Relaxed structures: Bi2Se3 on GeH

In the stack, the two sheets are strained by up to about 3% to share a cell.

The stack (Bi14Ge14H14Se21), relaxed in r2SCAN+rVV10:
63
Lattice="10.7569 0 0 -5.3784 9.3157 0 0 0 27.5288" pbc="T T F"
H 0 -0.001 7.017
H 6.913 1.331 7.016
H 3.076 2.663 7.015
H -0.769 3.989 7.013
H 6.149 5.323 7.016
H 2.307 6.656 7.013
H -1.54 7.988 7.014
Ge 0 0 8.556
Ge 6.914 1.331 8.555
Ge 3.075 2.663 8.554
Ge -0.768 3.99 8.551
Ge 6.148 5.323 8.555
Ge 2.305 6.655 8.552
Ge -1.538 7.986 8.553
Ge 4.609 0.888 9.271
Ge 0.772 2.218 9.265
Ge 7.684 3.547 9.269
Ge 3.843 4.883 9.265
Ge -0.002 6.209 9.253
Ge -3.842 7.54 9.271
Ge 3.072 8.874 9.269
H 4.607 0.888 10.81
H 0.778 2.217 10.803
H 7.685 3.542 10.808
H 3.845 4.888 10.803
H -0.005 6.208 10.788
H -3.844 7.538 10.81
H 3.069 8.877 10.807
Se 6.461 1.059 13.459
Se -0.47 2.391 13.47
Se 3.38 3.708 13.469
Se 7.224 5.056 13.463
Se 0.317 6.383 13.492
Se 4.157 7.704 13.463
Se -2.761 9.047 13.46
Bi 0.31 0.169 15.056
Bi 4.152 1.5 15.054
Bi 7.991 2.831 15.056
Bi 1.08 4.158 15.067
Bi 4.921 5.494 15.056
Bi -2 6.827 15.062
Bi 1.85 8.16 15.062
Se 8.765 0.616 17.025
Se 1.848 1.943 17.024
Se 5.688 3.275 17.03
Se -1.227 4.608 17.025
Se 2.616 5.936 17.024
Se 6.457 7.268 17.021
Se -0.456 8.597 17.026
Bi 6.456 1.058 18.988
Bi -0.458 2.388 18.991
Bi 3.384 3.719 18.989
Bi 7.225 5.047 18.99
Bi 0.309 6.38 18.989
Bi 4.15 7.711 18.992
Bi -2.763 9.042 18.992
Se 0.309 0.169 20.577
Se 4.151 1.499 20.577
Se 7.993 2.832 20.577
Se 1.077 4.161 20.577
Se 4.919 5.493 20.577
Se -1.996 6.824 20.577
Se 1.847 8.154 20.577
